Relaxed structures: Fm-3m LiCl(100) on Pnma Cd2GeAs4(101)

8 cells of LiCl(100) on 1 of Cd2GeAs4(101), with [011] along [010]; the film is strained by +3.2% and +1.8% in the plane and −1.4% along its normal. The learned potential PET-MAD placed the film on the substrate, for up to three pairs of terminations. DFT then relaxed up to 6 Å on each side of the interface, with the rest of the substrate held and the rest of the film rigid, and the same atoms of each slab alone.

The interface (64 As, 32 Cd, 64 Cl, 16 Ge and 64 Li atoms), relaxed in r2SCAN+rVV10:
240
Lattice="7.4164 0 0 0 14.6401 0 0 0 57.6" pbc="T T F"
As 5.584 0.973 6.506
As 5.611 8.115 6.921
Cd 4.016 6.197 7.401
Cd 0.06 6.443 7.539
Cd 7.117 13.868 7.742
As 3.755 11.25 7.798
As 7.338 11.234 7.795
Cd 4.023 13.883 7.751
As 1.854 2.468 8.185
Ge 5.592 2.489 8.37
As 0.061 4.057 8.599
As 3.683 3.998 8.654
As 1.836 8.274 9.142
Ge 1.838 10.812 9.237
Ge 5.55 8.573 9.343
As 5.546 11.049 9.476
As 7.361 0.027 10.284
As 3.82 0.053 10.292
Ge 1.873 1.486 10.457
As 5.606 1.663 10.692
As 0.029 7.732 10.71
As 3.653 7.721 10.69
Cd 0.146 5.027 11.101
Cd 3.541 5.044 11.129
As 1.855 11.331 11.646
As 1.854 3.148 12.188
Cd 3.898 13.016 12.283
Cd 7.226 13.016 12.283
Cd 0.19 9.479 12.76
Cd 3.518 9.479 12.76
As 5.562 4.707 12.856
As 5.562 11.135 13.362
Cd 3.898 2.817 13.919
Cd 7.226 2.817 13.919
As 3.806 0.17 14.282
As 7.318 0.17 14.282
As 1.854 6.157 14.46
Ge 5.562 6.344 14.645
As 0.098 7.811 14.848
As 3.61 7.811 14.848
As 1.854 11.771 15.43
Ge 1.854 14.232 15.647
Ge 5.562 11.834 15.684
As 5.562 14.295 15.901
As 3.806 3.615 16.483
As 7.318 3.615 16.483
Ge 1.854 5.083 16.686
As 5.562 5.269 16.87
As 0.098 11.256 17.048
As 3.61 11.256 17.048
Cd 0.19 8.609 17.412
Cd 3.518 8.609 17.412
As 1.854 0.291 17.968
As 1.854 6.719 18.475
Cd 3.898 1.947 18.57
Cd 7.226 1.947 18.57
Cd 0.19 13.05 19.047
Cd 3.518 13.05 19.047
As 5.562 8.278 19.142
As 5.562 0.066 19.649
Cd 3.898 6.388 20.206
Cd 7.226 6.388 20.206
As 3.806 3.741 20.569
As 7.318 3.741 20.569
As 1.854 9.728 20.747
Ge 5.562 9.914 20.932
As 0.098 11.382 21.135
As 3.61 11.382 21.135
As 1.854 0.702 21.717
Ge 1.854 3.163 21.933
Ge 5.562 0.764 21.971
As 5.562 3.226 22.188
As 3.806 7.186 22.77
As 7.318 7.186 22.77
Ge 1.854 8.653 22.973
As 5.562 8.84 23.157
As 0.098 0.187 23.335
As 3.61 0.187 23.335
Cd 0.19 12.18 23.699
Cd 3.518 12.18 23.699
As 1.854 3.862 24.255
As 1.854 10.29 24.762
Cd 3.898 5.518 24.857
Cd 7.226 5.518 24.857
Cd 0.19 1.981 25.334
Cd 3.518 1.981 25.334
As 5.562 11.849 25.43
As 5.554 3.665 26.016
Cd 3.873 9.965 26.526
Cd 7.235 9.959 26.531
As 3.715 7.27 26.907
As 7.291 7.287 26.938
As 1.876 13.3 26.952
Ge 5.577 13.494 27.179
As 0.112 0.295 27.317
As 3.631 0.3 27.321
As 1.78 3.976 28.164
Ge 1.795 6.473 28.254
Ge 5.504 4.235 28.405
As 5.489 6.751 28.507
As 3.796 10.905 29.064
As 7.353 10.928 29.08
Ge 1.876 12.429 29.259
As 5.563 12.526 29.47
Cd 0.261 1.192 29.819
Cd 3.404 1.2 29.816
As 3.574 3.813 29.859
As 7.416 3.802 29.878
Cd 3.757 8.599 30.293
As 1.84 6.916 30.641
Cd 0.188 8.856 30.612
As 1.841 14.11 30.977
Cl 5.37 8.767 32.495
Li 2.225 6.697 33.388
Cl 4.238 1.51 33.496
Cl 4.171 5.152 33.508
Li 6.029 6.678 33.531
Cl 1.221 8.943 33.475
Cl 4.172 12.421 33.535
Li 2.386 14.354 33.523
Cl 0.463 1.549 33.57
Li 2.343 3.283 33.555
Li 6.054 3.279 33.618
Cl 0.435 5.106 33.587
Li 6.014 10.856 33.59
Li 6.088 14.374 33.628
Li 2.221 11.042 33.704
Cl 0.339 12.47 33.655
Li 0.614 8.833 35.917
Li 0.498 1.529 36.016
Li 4.187 1.518 36.005
Li 0.493 5.146 36.027
Li 4.183 5.158 35.993
Cl 2.422 7.004 36.038
Cl 6.071 7.06 35.959
Cl 6.043 10.56 36.01
Li 4.195 12.511 36.017
Cl 2.341 14.322 36.037
Cl 2.353 3.337 36.052
Cl 6.034 3.351 36.08
Cl 2.42 10.678 36.111
Li 0.454 12.538 36.066
Cl 6.025 14.321 36.08
Li 4.22 8.806 36.186
Cl 0.504 1.51 38.551
Cl 4.213 1.51 38.551
Li 2.358 3.34 38.551
Li 6.067 3.34 38.551
Cl 0.504 5.17 38.551
Cl 4.213 5.17 38.551
Li 2.358 7 38.551
Li 6.067 7 38.551
Cl 0.504 8.83 38.551
Cl 4.213 8.83 38.551
Li 2.358 10.66 38.551
Li 6.067 10.66 38.551
Cl 0.504 12.49 38.551
Cl 4.213 12.49 38.551
Li 2.358 14.32 38.551
Li 6.067 14.32 38.551
Li 0.504 1.51 41.056
Li 4.213 1.51 41.056
Cl 2.358 3.34 41.056
Cl 6.067 3.34 41.056
Li 0.504 5.17 41.056
Li 4.213 5.17 41.056
Cl 2.358 7 41.056
Cl 6.067 7 41.056
Li 0.504 8.83 41.056
Li 4.213 8.83 41.056
Cl 2.358 10.66 41.056
Cl 6.067 10.66 41.056
Li 0.504 12.49 41.056
Li 4.213 12.49 41.056
Cl 2.358 14.32 41.056
Cl 6.067 14.32 41.056
Cl 0.504 1.51 43.561
Cl 4.213 1.51 43.561
Li 2.358 3.34 43.561
Li 6.067 3.34 43.561
Cl 0.504 5.17 43.561
Cl 4.213 5.17 43.561
Li 2.358 7 43.561
Li 6.067 7 43.561
Cl 0.504 8.83 43.561
Cl 4.213 8.83 43.561
Li 2.358 10.66 43.561
Li 6.067 10.66 43.561
Cl 0.504 12.49 43.561
Cl 4.213 12.49 43.561
Li 2.358 14.32 43.561
Li 6.067 14.32 43.561
Li 0.504 1.51 46.066
Li 4.213 1.51 46.066
Cl 2.358 3.34 46.066
Cl 6.067 3.34 46.066
Li 0.504 5.17 46.066
Li 4.213 5.17 46.066
Cl 2.358 7 46.066
Cl 6.067 7 46.066
Li 0.504 8.83 46.066
Li 4.213 8.83 46.066
Cl 2.358 10.66 46.066
Cl 6.067 10.66 46.066
Li 0.504 12.49 46.066
Li 4.213 12.49 46.066
Cl 2.358 14.32 46.066
Cl 6.067 14.32 46.066
Cl 0.503 1.507 48.543
Cl 4.212 1.507 48.543
Cl 0.503 5.167 48.543
Cl 4.212 5.167 48.543
Cl 0.503 8.827 48.543
Cl 4.212 8.827 48.543
Cl 0.503 12.487 48.543
Cl 4.212 12.487 48.543
Li 2.37 3.348 48.607
Li 6.078 3.348 48.607
Li 2.37 7.008 48.607
Li 6.078 7.008 48.607
Li 2.37 10.668 48.607
Li 6.078 10.668 48.607
Li 2.37 14.329 48.607
Li 6.078 14.329 48.607
Li 0.507 1.514 50.94
Li 4.215 1.514 50.94
Li 0.507 5.174 50.94
Li 4.215 5.174 50.94
Li 0.507 8.834 50.94
Li 4.215 8.834 50.94
Li 0.507 12.494 50.94
Li 4.215 12.494 50.94
Cl 2.361 3.337 51.114
Cl 6.069 3.337 51.114
Cl 2.361 6.997 51.114
Cl 6.069 6.997 51.114
Cl 2.361 10.657 51.114
Cl 6.069 10.657 51.114
Cl 2.361 14.317 51.114
Cl 6.069 14.317 51.114

The strained slab of Fm-3m LiCl(100) alone (64 Cl and 64 Li atoms), relaxed in r2SCAN+rVV10:
128
Lattice="7.4164 0 0 0 14.6401 0 0 0 30.72" pbc="T T F"
Cl 0.473 1.518 6.555
Cl 4.181 1.518 6.555
Cl 0.473 5.178 6.555
Cl 4.181 5.178 6.555
Cl 0.473 8.838 6.555
Cl 4.181 8.838 6.555
Cl 0.473 12.498 6.555
Cl 4.181 12.498 6.555
Li 2.326 3.352 6.729
Li 6.034 3.352 6.729
Li 2.326 7.012 6.729
Li 6.034 7.012 6.729
Li 2.326 10.672 6.729
Li 6.034 10.672 6.729
Li 2.326 14.332 6.729
Li 6.034 14.332 6.729
Li 0.472 1.522 9.063
Li 4.18 1.522 9.063
Cl 2.328 3.35 9.125
Cl 6.036 3.35 9.125
Li 0.472 5.182 9.063
Li 4.18 5.182 9.063
Cl 2.328 7.01 9.125
Cl 6.036 7.01 9.125
Li 0.472 8.842 9.063
Li 4.18 8.842 9.063
Cl 2.328 10.67 9.125
Cl 6.036 10.67 9.125
Li 0.472 12.502 9.063
Li 4.18 12.502 9.063
Cl 2.328 14.33 9.125
Cl 6.036 14.33 9.125
Cl 0.473 1.522 11.602
Cl 4.181 1.522 11.602
Li 2.327 3.352 11.602
Li 6.035 3.352 11.602
Cl 0.473 5.182 11.602
Cl 4.181 5.182 11.602
Li 2.327 7.012 11.602
Li 6.035 7.012 11.602
Cl 0.473 8.842 11.602
Cl 4.181 8.842 11.602
Li 2.327 10.672 11.602
Li 6.035 10.672 11.602
Cl 0.473 12.502 11.602
Cl 4.181 12.502 11.602
Li 2.327 14.332 11.602
Li 6.035 14.332 11.602
Li 0.473 1.522 14.107
Li 4.181 1.522 14.107
Cl 2.327 3.352 14.107
Cl 6.035 3.352 14.107
Li 0.473 5.182 14.107
Li 4.181 5.182 14.107
Cl 2.327 7.012 14.107
Cl 6.035 7.012 14.107
Li 0.473 8.842 14.107
Li 4.181 8.842 14.107
Cl 2.327 10.672 14.107
Cl 6.035 10.672 14.107
Li 0.473 12.502 14.107
Li 4.181 12.502 14.107
Cl 2.327 14.332 14.107
Cl 6.035 14.332 14.107
Cl 0.473 1.522 16.612
Cl 4.181 1.522 16.612
Li 2.327 3.352 16.612
Li 6.035 3.352 16.612
Cl 0.473 5.182 16.612
Cl 4.181 5.182 16.612
Li 2.327 7.012 16.612
Li 6.035 7.012 16.612
Cl 0.473 8.842 16.612
Cl 4.181 8.842 16.612
Li 2.327 10.672 16.612
Li 6.035 10.672 16.612
Cl 0.473 12.502 16.612
Cl 4.181 12.502 16.612
Li 2.327 14.332 16.612
Li 6.035 14.332 16.612
Li 0.473 1.522 19.117
Li 4.181 1.522 19.117
Cl 2.327 3.352 19.117
Cl 6.035 3.352 19.117
Li 0.473 5.182 19.117
Li 4.181 5.182 19.117
Cl 2.327 7.012 19.117
Cl 6.035 7.012 19.117
Li 0.473 8.842 19.117
Li 4.181 8.842 19.117
Cl 2.327 10.672 19.117
Cl 6.035 10.672 19.117
Li 0.473 12.502 19.117
Li 4.181 12.502 19.117
Cl 2.327 14.332 19.117
Cl 6.035 14.332 19.117
Cl 0.472 1.519 21.594
Cl 4.18 1.519 21.594
Cl 0.472 5.179 21.594
Cl 4.18 5.179 21.594
Cl 0.472 8.839 21.594
Cl 4.18 8.839 21.594
Cl 0.472 12.499 21.594
Cl 4.18 12.499 21.594
Li 2.338 3.36 21.658
Li 6.046 3.36 21.658
Li 2.338 7.02 21.658
Li 6.046 7.02 21.658
Li 2.338 10.68 21.658
Li 6.046 10.68 21.658
Li 2.338 14.34 21.658
Li 6.046 14.34 21.658
Li 0.476 1.526 23.991
Li 4.184 1.526 23.991
Li 0.476 5.186 23.991
Li 4.184 5.186 23.991
Li 0.476 8.846 23.991
Li 4.184 8.846 23.991
Li 0.476 12.506 23.991
Li 4.184 12.506 23.991
Cl 2.329 3.349 24.165
Cl 6.038 3.349 24.165
Cl 2.329 7.009 24.165
Cl 6.038 7.009 24.165
Cl 2.329 10.669 24.165
Cl 6.038 10.669 24.165
Cl 2.329 14.329 24.165
Cl 6.038 14.329 24.165
